Relaxed structures from a DFT study of CH3I adsorbed on Si-terminated MnP-type RhSi(011) (axes b < a < c)

They can include metastable forms and reference structures, such as a clean host or a free molecule. Learned potentials proposed many of the starting structures, and made any amorphous part.

A slab (CH3IRh48Si48), relaxed in rev-vdW-DF2 with the first 48 atoms held:
101
Lattice="13.2151 0 0 -5.5688 11.9845 0 0 0 25" pbc="T T F"
Si 12.645 1.027 6
Si 5.431 1.414 6
Si 7.949 4.023 6
Si 0.735 4.41 6
Si 3.253 7.019 6
Si 9.255 7.406 6
Si -1.443 10.016 6
Si 4.559 10.403 6
Rh 10.353 0.718 6.726
Rh 1.421 2.201 6.726
Rh 5.657 3.714 6.726
Rh 9.94 5.197 6.726
Rh 0.961 6.71 6.726
Rh 5.244 8.194 6.726
Rh -3.735 9.707 6.726
Rh 0.548 11.19 6.726
Rh 3.475 0.243 6.992
Rh 7.711 1.756 6.992
Rh -1.221 3.239 6.992
Rh 3.015 4.752 6.992
Rh 7.298 6.235 6.992
Rh -1.681 7.748 6.992
Rh 2.602 9.231 6.992
Rh 6.838 10.744 6.992
Si 3.701 2.543 7.718
Si 9.702 2.93 7.718
Si -0.995 5.539 7.718
Si 5.006 5.926 7.718
Si 7.524 8.535 7.718
Si 0.31 8.922 7.718
Si 2.828 11.531 7.718
Si -4.386 11.918 7.718
Si 0.161 2.173 8.795
Si 6.162 2.559 8.795
Si 8.68 5.169 8.795
Si 1.466 5.556 8.795
Si 3.984 8.165 8.795
Si -3.23 8.552 8.795
Si -0.712 11.161 8.795
Si 5.289 11.548 8.795
Rh 6.848 0.35 9.521
Rh 11.084 1.863 9.521
Rh 2.152 3.346 9.521
Rh 6.388 4.859 9.521
Rh -2.544 6.343 9.521
Rh 1.692 7.856 9.521
Rh 5.975 9.339 9.521
Rh -3.004 10.852 9.521
Rh 4.222 1.396 9.729
Rh 8.441 2.92 9.733
Rh -0.474 4.393 9.735
Rh 3.747 5.915 9.732
Rh 8.043 7.387 9.73
Rh -0.947 8.907 9.734
Rh 3.349 10.385 9.734
Rh 7.569 11.91 9.734
Si 9.124 0.71 10.487
Si 1.93 1.083 10.477
Si 4.435 3.704 10.482
Si 10.445 4.082 10.484
Si -0.255 6.683 10.525
Si 5.753 7.078 10.482
Si 8.253 9.696 10.483
Si 1.055 10.073 10.482
Si 0.914 3.475 11.64
Si 2.308 6.8 11.647
Si 5.621 0.481 11.661
Si 11.702 0.806 11.66
Si 7.015 3.804 11.665
Si 9.441 6.468 11.658
Si 4.745 9.466 11.664
Si -2.378 9.786 11.659
Rh 3.317 0.179 12.26
Rh 7.715 1.595 12.275
Rh -1.382 3.175 12.265
Rh 3.014 4.587 12.262
Rh 7.141 6.174 12.27
Rh -1.672 7.578 12.278
Rh 2.443 9.167 12.273
Rh 6.842 10.581 12.265
Rh 0.715 1.182 12.493
Rh 5.018 2.652 12.51
Rh 9.239 4.174 12.509
Rh 4.537 7.17 12.498
Rh 8.842 8.641 12.508
Rh -0.156 10.175 12.503
Rh 4.147 11.642 12.509
Rh 0.342 5.639 12.631
Si 2.715 2.348 13.035
Si 5.247 4.96 13.044
Si -1.992 5.357 13.044
Si 0.54 7.981 13.045
Si 6.536 8.349 13.042
Si -4.146 10.95 13.039
Si 1.843 11.348 13.04
Si 9.943 1.964 13.059
I 1.249 4.862 15.195
H -1.229 4.638 16.27
H -0.707 6.373 16.311
C -0.427 5.337 16.522
H -0.076 5.207 17.549

A slab (CH3IRh48Si48), relaxed in rev-vdW-DF2 with the first 48 atoms held:
101
Lattice="13.2151 0 0 -5.5688 11.9845 0 0 0 25" pbc="T T F"
Si 12.645 1.027 6
Si 5.431 1.414 6
Si 7.949 4.023 6
Si 0.735 4.41 6
Si 3.253 7.019 6
Si 9.255 7.406 6
Si -1.443 10.016 6
Si 4.559 10.403 6
Rh 10.353 0.718 6.726
Rh 1.421 2.201 6.726
Rh 5.657 3.714 6.726
Rh 9.94 5.197 6.726
Rh 0.961 6.71 6.726
Rh 5.244 8.194 6.726
Rh -3.735 9.707 6.726
Rh 0.548 11.19 6.726
Rh 3.475 0.243 6.992
Rh 7.711 1.756 6.992
Rh -1.221 3.239 6.992
Rh 3.015 4.752 6.992
Rh 7.298 6.235 6.992
Rh -1.681 7.748 6.992
Rh 2.602 9.231 6.992
Rh 6.838 10.744 6.992
Si 3.701 2.543 7.718
Si 9.702 2.93 7.718
Si -0.995 5.539 7.718
Si 5.006 5.926 7.718
Si 7.524 8.535 7.718
Si 0.31 8.922 7.718
Si 2.828 11.531 7.718
Si -4.386 11.918 7.718
Si 0.161 2.173 8.795
Si 6.162 2.559 8.795
Si 8.68 5.169 8.795
Si 1.466 5.556 8.795
Si 3.984 8.165 8.795
Si -3.23 8.552 8.795
Si -0.712 11.161 8.795
Si 5.289 11.548 8.795
Rh 6.848 0.35 9.521
Rh 11.084 1.863 9.521
Rh 2.152 3.346 9.521
Rh 6.388 4.859 9.521
Rh -2.544 6.343 9.521
Rh 1.692 7.856 9.521
Rh 5.975 9.339 9.521
Rh -3.004 10.852 9.521
Rh 4.223 1.396 9.732
Rh 8.441 2.921 9.729
Rh -0.473 4.392 9.727
Rh 3.746 5.916 9.732
Rh 8.047 7.388 9.731
Rh -0.951 8.912 9.732
Rh 3.35 10.383 9.728
Rh 7.569 11.909 9.732
Si 9.123 0.713 10.477
Si 1.929 1.084 10.482
Si 4.429 3.705 10.483
Si 10.45 4.079 10.479
Si -0.267 6.7 10.483
Si 5.754 7.075 10.483
Si 8.251 9.699 10.483
Si 1.057 10.073 10.486
Si 5.622 0.471 11.665
Si 11.699 0.809 11.674
Si 0.924 3.469 11.661
Si 7.015 3.792 11.666
Si 9.446 6.46 11.666
Si 2.319 6.795 11.665
Si 4.747 9.453 11.661
Si -2.376 9.789 11.664
Rh 3.319 0.176 12.265
Rh 7.717 1.579 12.263
Rh -1.372 3.176 12.252
Rh 3.019 4.583 12.269
Rh 7.145 6.165 12.264
Rh -1.678 7.577 12.267
Rh 2.445 9.164 12.268
Rh 6.841 10.578 12.268
Rh 0.719 1.174 12.508
Rh 5.021 2.647 12.504
Rh 9.238 4.163 12.495
Rh 0.325 5.644 12.506
Rh 4.546 7.166 12.505
Rh 8.844 8.639 12.502
Rh -0.153 10.165 12.505
Rh 4.142 11.624 12.475
Si 2.717 2.351 13.041
Si 5.248 4.952 13.043
Si -1.98 5.34 13.045
Si 0.55 7.95 13.043
Si 6.542 8.343 13.042
Si -4.146 10.945 13.04
Si 9.944 1.954 13.096
Si 1.845 11.344 13.056
H -0.632 2.84 15.087
H -0.181 1.145 15.533
C -0.709 2.051 15.845
I 10.41 1.54 15.921
H -0.423 2.386 16.846

A slab (CH3IRh48Si48), relaxed in rev-vdW-DF2 with the first 48 atoms held:
101
Lattice="13.2151 0 0 -5.5688 11.9845 0 0 0 25" pbc="T T F"
Si 12.645 1.027 6
Si 5.431 1.414 6
Si 7.949 4.023 6
Si 0.735 4.41 6
Si 3.253 7.019 6
Si 9.255 7.406 6
Si -1.443 10.016 6
Si 4.559 10.403 6
Rh 10.353 0.718 6.726
Rh 1.421 2.201 6.726
Rh 5.657 3.714 6.726
Rh 9.94 5.197 6.726
Rh 0.961 6.71 6.726
Rh 5.244 8.194 6.726
Rh -3.735 9.707 6.726
Rh 0.548 11.19 6.726
Rh 3.475 0.243 6.992
Rh 7.711 1.756 6.992
Rh -1.221 3.239 6.992
Rh 3.015 4.752 6.992
Rh 7.298 6.235 6.992
Rh -1.681 7.748 6.992
Rh 2.602 9.231 6.992
Rh 6.838 10.744 6.992
Si 3.701 2.543 7.718
Si 9.702 2.93 7.718
Si -0.995 5.539 7.718
Si 5.006 5.926 7.718
Si 7.524 8.535 7.718
Si 0.31 8.922 7.718
Si 2.828 11.531 7.718
Si -4.386 11.918 7.718
Si 0.161 2.173 8.795
Si 6.162 2.559 8.795
Si 8.68 5.169 8.795
Si 1.466 5.556 8.795
Si 3.984 8.165 8.795
Si -3.23 8.552 8.795
Si -0.712 11.161 8.795
Si 5.289 11.548 8.795
Rh 6.848 0.35 9.521
Rh 11.084 1.863 9.521
Rh 2.152 3.346 9.521
Rh 6.388 4.859 9.521
Rh -2.544 6.343 9.521
Rh 1.692 7.856 9.521
Rh 5.975 9.339 9.521
Rh -3.004 10.852 9.521
Rh 4.222 1.396 9.73
Rh 8.441 2.92 9.732
Rh -0.476 4.391 9.734
Rh 3.747 5.917 9.725
Rh 8.042 7.388 9.729
Rh -0.947 8.907 9.733
Rh 3.349 10.385 9.735
Rh 7.57 11.911 9.735
Si 9.126 0.71 10.487
Si 1.929 1.084 10.479
Si 4.436 3.705 10.478
Si 10.446 4.082 10.483
Si -0.251 6.68 10.529
Si 5.75 7.078 10.483
Si 8.252 9.697 10.483
Si 1.055 10.072 10.482
Si 0.919 3.487 11.645
Si 5.622 0.482 11.662
Si 11.706 0.812 11.663
Si 7.016 3.805 11.662
Si 9.437 6.473 11.652
Si 2.308 6.801 11.655
Si 4.745 9.468 11.666
Si -2.379 9.79 11.657
Rh 3.028 4.591 12.245
Rh 3.317 0.181 12.262
Rh 7.718 1.596 12.274
Rh -1.376 3.182 12.273
Rh 7.142 6.178 12.267
Rh -1.673 7.581 12.271
Rh 2.443 9.168 12.278
Rh 6.843 10.585 12.267
Rh 0.717 1.19 12.502
Rh 5.022 2.655 12.51
Rh 9.238 4.176 12.506
Rh 4.538 7.172 12.506
Rh 8.841 8.644 12.508
Rh -0.156 10.177 12.502
Rh 4.149 11.645 12.511
Rh 0.343 5.644 12.642
Si 2.72 2.353 13.021
Si 5.251 4.961 13.042
Si -2.003 5.368 13.039
Si 0.536 7.982 13.047
Si 6.536 8.353 13.043
Si -4.146 10.954 13.039
Si 1.844 11.349 13.041
Si 9.945 1.967 13.06
H 3.049 6.143 15.154
I 0.783 4.722 15.331
C 2.376 6.022 16.01
H 1.917 6.97 16.304
H 2.862 5.522 16.852

A slab (CH3IRh48Si48), relaxed in rev-vdW-DF2 with the first 48 atoms held:
101
Lattice="13.2151 0 0 -5.5688 11.9845 0 0 0 25" pbc="T T F"
Si 12.645 1.027 6
Si 5.431 1.414 6
Si 7.949 4.023 6
Si 0.735 4.41 6
Si 3.253 7.019 6
Si 9.255 7.406 6
Si -1.443 10.016 6
Si 4.559 10.403 6
Rh 10.353 0.718 6.726
Rh 1.421 2.201 6.726
Rh 5.657 3.714 6.726
Rh 9.94 5.197 6.726
Rh 0.961 6.71 6.726
Rh 5.244 8.194 6.726
Rh -3.735 9.707 6.726
Rh 0.548 11.19 6.726
Rh 3.475 0.243 6.992
Rh 7.711 1.756 6.992
Rh -1.221 3.239 6.992
Rh 3.015 4.752 6.992
Rh 7.298 6.235 6.992
Rh -1.681 7.748 6.992
Rh 2.602 9.231 6.992
Rh 6.838 10.744 6.992
Si 3.701 2.543 7.718
Si 9.702 2.93 7.718
Si -0.995 5.539 7.718
Si 5.006 5.926 7.718
Si 7.524 8.535 7.718
Si 0.31 8.922 7.718
Si 2.828 11.531 7.718
Si -4.386 11.918 7.718
Si 0.161 2.173 8.795
Si 6.162 2.559 8.795
Si 8.68 5.169 8.795
Si 1.466 5.556 8.795
Si 3.984 8.165 8.795
Si -3.23 8.552 8.795
Si -0.712 11.161 8.795
Si 5.289 11.548 8.795
Rh 6.848 0.35 9.521
Rh 11.084 1.863 9.521
Rh 2.152 3.346 9.521
Rh 6.388 4.859 9.521
Rh -2.544 6.343 9.521
Rh 1.692 7.856 9.521
Rh 5.975 9.339 9.521
Rh -3.004 10.852 9.521
Rh 4.224 1.398 9.732
Rh 8.441 2.921 9.732
Rh -0.473 4.392 9.732
Rh 3.745 5.92 9.73
Rh 8.046 7.388 9.723
Rh -0.95 8.912 9.732
Rh 3.351 10.384 9.732
Rh 7.569 11.908 9.732
Si 9.124 0.71 10.483
Si 1.93 1.083 10.485
Si 4.425 3.714 10.471
Si 10.447 4.081 10.486
Si -0.267 6.701 10.484
Si 5.755 7.078 10.483
Si 8.252 9.696 10.484
Si 1.059 10.07 10.483
Si 5.621 0.461 11.659
Si 11.711 0.8 11.664
Si 0.925 3.468 11.665
Si 7.008 3.809 11.672
Si 9.446 6.467 11.66
Si 2.321 6.788 11.669
Si 4.751 9.453 11.669
Si -2.376 9.791 11.666
Rh 7.153 6.182 12.247
Rh 3.32 0.175 12.27
Rh 7.71 1.589 12.271
Rh -1.376 3.172 12.267
Rh 3.021 4.574 12.266
Rh -1.675 7.58 12.27
Rh 2.45 9.161 12.265
Rh 6.84 10.572 12.267
Rh 0.719 1.175 12.504
Rh 5.014 2.635 12.465
Rh 9.239 4.173 12.51
Rh 0.325 5.643 12.505
Rh 4.544 7.155 12.502
Rh 8.846 8.642 12.505
Rh -0.149 10.161 12.508
Rh 4.147 11.635 12.502
Si 9.94 1.959 13.039
Si 2.715 2.353 13.049
Si -1.98 5.348 13.045
Si 0.554 7.948 13.045
Si -4.146 10.945 13.043
Si 1.847 11.338 13.045
Si 5.253 4.942 13.089
Si 6.541 8.334 13.056
H 5.85 1.971 15.303
I 6.082 4.587 15.798
H 4.34 2.56 16.122
C 5.433 2.552 16.134
H 5.837 2.248 17.103

A slab (CH3IRh48Si48), relaxed in rev-vdW-DF2 with the first 48 atoms held:
101
Lattice="13.2151 0 0 -5.5688 11.9845 0 0 0 25" pbc="T T F"
Si 12.645 1.027 6
Si 5.431 1.414 6
Si 7.949 4.023 6
Si 0.735 4.41 6
Si 3.253 7.019 6
Si 9.255 7.406 6
Si -1.443 10.016 6
Si 4.559 10.403 6
Rh 10.353 0.718 6.726
Rh 1.421 2.201 6.726
Rh 5.657 3.714 6.726
Rh 9.94 5.197 6.726
Rh 0.961 6.71 6.726
Rh 5.244 8.194 6.726
Rh -3.735 9.707 6.726
Rh 0.548 11.19 6.726
Rh 3.475 0.243 6.992
Rh 7.711 1.756 6.992
Rh -1.221 3.239 6.992
Rh 3.015 4.752 6.992
Rh 7.298 6.235 6.992
Rh -1.681 7.748 6.992
Rh 2.602 9.231 6.992
Rh 6.838 10.744 6.992
Si 3.701 2.543 7.718
Si 9.702 2.93 7.718
Si -0.995 5.539 7.718
Si 5.006 5.926 7.718
Si 7.524 8.535 7.718
Si 0.31 8.922 7.718
Si 2.828 11.531 7.718
Si -4.386 11.918 7.718
Si 0.161 2.173 8.795
Si 6.162 2.559 8.795
Si 8.68 5.169 8.795
Si 1.466 5.556 8.795
Si 3.984 8.165 8.795
Si -3.23 8.552 8.795
Si -0.712 11.161 8.795
Si 5.289 11.548 8.795
Rh 6.848 0.35 9.521
Rh 11.084 1.863 9.521
Rh 2.152 3.346 9.521
Rh 6.388 4.859 9.521
Rh -2.544 6.343 9.521
Rh 1.692 7.856 9.521
Rh 5.975 9.339 9.521
Rh -3.004 10.852 9.521
Rh 4.217 1.396 9.733
Rh 8.443 2.919 9.73
Rh -0.472 4.393 9.726
Rh 3.747 5.915 9.736
Rh 8.046 7.388 9.732
Rh -0.949 8.908 9.729
Rh 3.352 10.386 9.734
Rh 7.569 11.906 9.734
Si 9.125 0.708 10.479
Si 1.905 1.089 10.528
Si 4.43 3.704 10.483
Si 10.446 4.086 10.48
Si -0.264 6.7 10.482
Si 5.755 7.077 10.487
Si 8.256 9.696 10.484
Si 1.056 10.072 10.483
Si 11.728 0.803 11.642
Si 5.62 0.469 11.657
Si 0.935 3.461 11.653
Si 7.024 3.804 11.662
Si 9.449 6.468 11.663
Si 2.327 6.794 11.666
Si 4.759 9.459 11.663
Si -2.368 9.789 11.653
Rh -1.373 3.182 12.247
Rh 3.32 0.179 12.271
Rh 7.721 1.586 12.263
Rh 3.024 4.58 12.28
Rh 7.151 6.173 12.275
Rh -1.667 7.582 12.267
Rh 2.456 9.168 12.267
Rh 6.852 10.579 12.273
Rh 5.035 2.648 12.502
Rh 9.246 4.175 12.512
Rh 0.332 5.64 12.505
Rh 4.552 7.171 12.511
Rh 8.85 8.64 12.506
Rh -0.147 10.162 12.508
Rh 4.162 11.637 12.5
Rh 0.712 1.192 12.637
Si 9.942 1.959 13.022
Si 2.753 2.352 13.049
Si 5.255 4.957 13.042
Si -1.974 5.355 13.042
Si 0.56 7.949 13.043
Si -4.118 10.934 13.042
Si 1.851 11.342 13.039
Si 6.549 8.349 13.06
I -0.326 1.24 15.321
H 0.575 3.776 15.265
H -1.102 3.745 15.938
C -0.106 3.296 15.976
H 0.301 3.269 16.99
